Relaxed structures from a DFT study of the aqueous equilibrium [Cu(H2O)6]²⁺ + C4H4NO2⁻ ⇌ [Cu(C4H4NO2)(H2O)4]⁺ + 2 H2O; ligand, in any protonation state: succinimidate

They can include metastable forms and fragments. Learned potentials proposed many of the starting structures.

A dissolved species (4 C, 1 Cu, 14 H, 1 N and 7 O atoms, charge +1, doublet), relaxed in B3LYP-D4 in a continuum of water:
27
pbc="F F F"
Cu 1.044 0.037 -0.695
O -2.048 1.149 -0.975
C -1.827 0.567 0.096
C -2.859 0.384 1.188
C -2.121 -0.426 2.25
C -0.726 -0.573 1.68
O 0.203 -1.145 2.266
N -0.624 0.008 0.442
H -3.74 -0.123 0.766
H -3.184 1.377 1.535
H -2.056 0.069 3.23
H -2.542 -1.429 2.413
O 1.449 2.309 -0.073
O 2.261 -0.602 0.805
O 0.739 -2.226 -1.383
O 0.075 0.678 -2.366
O 2.758 0.126 -1.82
H 1.785 2.843 -0.81
H 0.618 2.74 0.179
H 2.761 0.14 1.182
H 1.605 -0.885 1.51
H 1.433 -2.807 -1.035
H -0.082 -2.573 -0.998
H -0.079 -0.053 -2.986
H -0.826 0.935 -2.006
H 2.6 0.071 -2.778
H 3.383 -0.59 -1.616

A dissolved species (4 C, 1 Cu, 12 H, 1 N and 6 O atoms, charge +1, doublet), relaxed in B3LYP-D4 in a continuum of water:
24
pbc="F F F"
Cu 0.493 0.721 -1.096
O -0.203 1.402 2.06
C -0.049 0.194 1.834
C -0.225 -0.886 2.878
C 0.073 -2.174 2.118
C 0.391 -1.7 0.718
O 0.694 -2.458 -0.213
N 0.301 -0.333 0.614
H -1.249 -0.828 3.277
H 0.466 -0.688 3.711
H -0.777 -2.871 2.07
H 0.937 -2.733 2.508
O 0.905 1.803 -2.785
O -1.705 0.521 -1.686
O 1.163 -0.852 -2.142
O 0.436 2.49 -0.158
H 0.46 2.666 -2.833
H 0.684 1.35 -3.616
H -2.274 0.364 -0.916
H -2.078 1.308 -2.114
H 0.638 -1.013 -2.943
H 1.011 -1.638 -1.529
H 0.133 2.262 0.777
H -0.227 3.093 -0.532

A dissolved species (4 C, 1 Cu, 10 H, 1 N and 5 O atoms, charge +1, doublet), relaxed in B3LYP-D4 in a continuum of water:
21
pbc="F F F"
Cu 0.451 -1.197 -0.901
O -0.145 -0.736 2.303
C -0.357 0.263 1.606
C -0.818 1.593 2.155
C -0.946 2.474 0.917
C -0.539 1.564 -0.218
O -0.511 1.91 -1.405
N -0.206 0.308 0.238
H -1.763 1.442 2.697
H -0.073 1.951 2.883
H -1.969 2.834 0.73
H -0.282 3.352 0.921
O 0.188 -0.22 -2.596
O 1.465 -2.573 -1.972
O 0.421 -2.508 0.575
H 1.261 -2.978 0.707
H 1.273 -2.591 -2.925
H 0.991 -0.153 -3.141
H 0.247 -1.961 1.409
H -0.071 0.718 -2.32
H 1.383 -3.493 -1.666

A dissolved species (4 C, 1 Cu, 14 H, 1 N and 7 O atoms, charge +1, doublet), relaxed in B3LYP-D4 in a continuum of water:
27
pbc="F F F"
Cu -0.395 1.059 0.008
O -0.592 -1.469 -2.106
C 0.041 -1.737 -1.075
C 0.659 -3.088 -0.792
C 1.362 -2.888 0.548
C 1.021 -1.462 0.92
O 1.372 -0.921 1.978
N 0.274 -0.851 -0.054
H 1.333 -3.355 -1.62
H -0.143 -3.842 -0.762
H 1.012 -3.56 1.346
H 2.457 -2.984 0.491
O 1.767 1.955 -0.515
O -2.625 0.357 0.504
O -0.841 1.09 -1.966
O -1.126 2.991 0.045
O 0.004 1.257 1.984
H 1.764 2.544 -1.285
H 2.149 2.489 0.199
H -2.855 0.564 1.424
H -3.283 0.836 -0.023
H -1.733 1.443 -2.116
H -0.87 0.117 -2.211
H -0.439 3.64 -0.182
H -1.445 3.254 0.925
H 0.503 2.07 2.165
H 0.626 0.489 2.169

A dissolved species (4 C, 1 Cu, 14 H, 1 N and 7 O atoms, charge +1, doublet), relaxed in B3LYP-D4 in a continuum of water:
27
pbc="F F F"
Cu -0.202 1.203 -0.282
O 1.542 -1.282 -1.561
C 0.952 -1.581 -0.514
C 1.02 -2.946 0.137
C 0.096 -2.815 1.345
C -0.359 -1.373 1.292
O -1.101 -0.849 2.135
N 0.154 -0.723 0.199
H 2.067 -3.158 0.402
H 0.703 -3.706 -0.593
H 0.589 -3 2.311
H -0.79 -3.466 1.296
O -1.019 1.661 1.526
O 0.543 1.023 -2.168
O 1.964 1.826 0.5
O -0.513 3.178 -0.736
O -2.387 0.696 -1.103
H 1.013 0.136 -2.129
H -0.376 2.122 2.089
H -1.15 0.755 1.937
H -0.172 0.922 -2.817
H 2.584 1.085 0.41
H 2.36 2.539 -0.024
H -0.535 3.357 -1.691
H -1.35 3.526 -0.385
H -3.078 1.124 -0.573
H -2.556 -0.253 -1

A dissolved species (4 C, 1 Cu, 12 H, 1 N and 6 O atoms, charge +1, doublet), relaxed in B3LYP-D4 in a continuum of water:
24
pbc="F F F"
Cu 0.839 1.085 0.129
O 0.047 -1.537 1.983
C -0.279 -1.649 0.793
C -1.012 -2.846 0.231
C -1.189 -2.502 -1.244
C -0.527 -1.149 -1.378
O -0.453 -0.522 -2.443
N -0.024 -0.71 -0.177
H -0.406 -3.747 0.41
H -1.959 -2.97 0.779
H -0.697 -3.207 -1.931
H -2.24 -2.413 -1.558
O -1.123 2.207 0.444
O 1.243 0.717 2.06
O 2.004 2.747 0.359
O 0.909 1.55 -1.824
H 0.791 -0.166 2.24
H -1.728 1.736 1.039
H -1.013 3.083 0.847
H 0.831 1.37 2.65
H 1.748 3.484 -0.221
H 2.032 3.117 1.258
H 1.811 1.519 -2.182
H 0.397 0.802 -2.265

A dissolved species (4 C, 1 Cu, 14 H, 1 N and 7 O atoms, charge +1, doublet), relaxed in B3LYP-D4 in a continuum of water:
27
pbc="F F F"
Cu 0.884 0.213 0.761
O -2.384 -0.198 1.053
C -1.984 -0.241 -0.119
C -2.89 -0.464 -1.309
C -1.937 -0.424 -2.5
C -0.585 -0.183 -1.866
O 0.469 -0.079 -2.51
N -0.674 -0.092 -0.5
H -3.408 -1.427 -1.184
H -3.658 0.324 -1.324
H -1.898 -1.363 -3.073
H -2.145 0.389 -3.212
O 2.25 0.391 -0.728
O 2.487 0.409 2.04
O 0.579 2.588 0.684
O 1.217 -2.157 0.926
O -0.258 0.189 2.434
H 1.08 -2.591 0.069
H 0.58 2.992 1.565
H 2.915 -0.314 -0.672
H -1.182 0.02 2.071
H 2.249 0.827 2.885
H 1.311 3.021 0.218
H -0.041 -0.58 2.987
H 1.707 0.202 -1.555
H 2.118 -2.407 1.186
H 3.198 0.959 1.672

A dissolved species with 12 outer waters (4 C, 1 Cu, 38 H, 1 N and 19 O atoms, charge +1, doublet), relaxed in B3LYP-D4 in a continuum of water:
63
pbc="F F F"
Cu -0.41 -0.392 0.087
O -0.37 -2.572 -2.402
C 0.109 -3.002 -1.338
C 0.657 -4.403 -1.171
C 1.122 -4.435 0.282
C 0.755 -3.06 0.804
O 0.942 -2.688 1.968
N 0.199 -2.287 -0.183
H 1.462 -4.561 -1.904
H -0.143 -5.124 -1.399
H 0.625 -5.2 0.897
H 2.208 -4.573 0.395
O 1.407 0.275 -0.536
O -2.105 -1.122 0.894
O -1.09 -0.009 -2.319
O -1.187 1.484 0.261
O 0.492 -0.08 2.418
H 1.363 0.846 -1.341
H 1.868 0.794 0.185
H -2.639 -0.472 1.424
H -2.736 -1.448 0.192
H -2.041 0.187 -2.221
H -0.97 -0.977 -2.472
H -0.662 2.214 -0.16
H -1.273 1.735 1.222
H 1.337 0.385 2.236
H 0.694 -1.047 2.401
O -3.943 -1.711 -0.954
H -3.635 -2.236 -1.731
H -3.95 -0.776 -1.243
O 2.648 1.399 1.514
H 3.577 1.119 1.336
H 2.58 2.378 1.431
O 0.158 4.202 3.303
H 0.829 4.184 2.578
H 0.674 4.206 4.123
O 5 0.149 0.868
H 5.654 0.615 0.325
H 4.555 -0.482 0.25
O 3.537 -1.499 -0.817
H 3.346 -2.375 -0.45
H 2.691 -1 -0.753
O -3.61 0.566 2.401
H -4.192 1.08 1.82
H -2.906 1.195 2.679
O 1.919 4.016 1.182
H 2.514 4.758 0.997
H 1.357 3.908 0.375
O 0.216 3.502 -0.886
H -0.336 4.235 -1.199
H 0.518 3.019 -1.694
O -1.284 1.916 2.917
H -0.638 1.175 2.976
H -0.779 2.743 3.121
O 0.881 1.709 -2.781
H 0.098 1.101 -2.836
H 1.347 1.662 -3.628
O -3.498 1.04 -1.283
H -3.89 1.845 -1.651
H -2.796 1.336 -0.66
O -2.998 -3.305 -3.013
H -2.038 -3.131 -2.925
H -3.225 -3.012 -3.909

A dissolved species with 12 outer waters (4 C, 1 Cu, 36 H, 1 N and 18 O atoms, charge +1, doublet), relaxed in B3LYP-D4 in a continuum of water:
60
pbc="F F F"
Cu 0.511 -0.139 0.778
O -0.824 1.337 3.427
C -0.942 0.106 3.441
C -1.714 -0.651 4.499
C -1.557 -2.108 4.082
C -0.7 -2.032 2.84
O -0.332 -3.035 2.204
N -0.388 -0.743 2.508
H -2.754 -0.294 4.5
H -1.282 -0.42 5.484
H -2.506 -2.6 3.819
H -1.053 -2.74 4.828
O 1.616 0.36 -0.835
O -1.511 0.08 -0.278
O 0.863 -2.023 0.144
O 0.744 1.743 1.415
H 1.857 1.316 -0.99
H 1.186 0.056 -1.683
H -2.284 0.157 0.337
H -1.573 0.808 -0.934
H 0.246 -2.183 -0.619
H 0.493 -2.589 0.878
H 0.145 1.802 2.212
H 0.411 2.404 0.753
O -1.192 1.877 -2.346
H -1.878 2.112 -2.988
H -0.645 1.169 -2.765
O 4.16 -0.174 0.186
H 3.293 -0.148 -0.276
H 4.771 -0.588 -0.443
O -1.18 -2.271 -1.638
H -1.631 -2.958 -1.1
H -1.461 -1.421 -1.219
O 2.207 0.178 -5.015
H 2.476 1.073 -4.681
H 2.995 -0.378 -4.914
O 0.363 -0.239 -3.099
H 1.002 -0.22 -3.859
H -0.055 -1.116 -3.065
O -3.566 0.118 1.478
H -4.336 0.628 1.186
H -3.877 -0.822 1.512
O 2.437 2.848 -1.346
H 3.175 2.902 -0.689
H 1.679 3.36 -0.991
O 4.443 2.564 0.476
H 5.326 2.851 0.196
H 4.453 1.578 0.396
O 2.726 2.682 -4.065
H 3.571 3.086 -4.314
H 2.673 2.773 -3.082
O -2.278 -3.931 0.36
H -2.399 -4.891 0.296
H -1.577 -3.798 1.032
O -0.068 3.51 -0.468
H -0.542 3.014 -1.18
H -0.621 4.273 -0.245
O -4.31 -2.51 1.596
H -5.147 -2.687 1.143
H -3.639 -3.057 1.122
